Relaxed crystal structures

Sr5SeS4 (I4/mmm), relaxed in r2SCAN:
{"group": "I4/mmm", "cell": {"a": 4.309, "c": 30.445}, "sites": [["Sr", "2a", 0, 0, 0], ["Sr", "4e", 0, 0, 0.2003], ["Sr", "4e", 0, 0, 0.3978], ["Se", "2b", 0, 0, 0.5], ["S", "4e", 0, 0, 0.101], ["S", "4e", 0, 0, 0.2993]]}
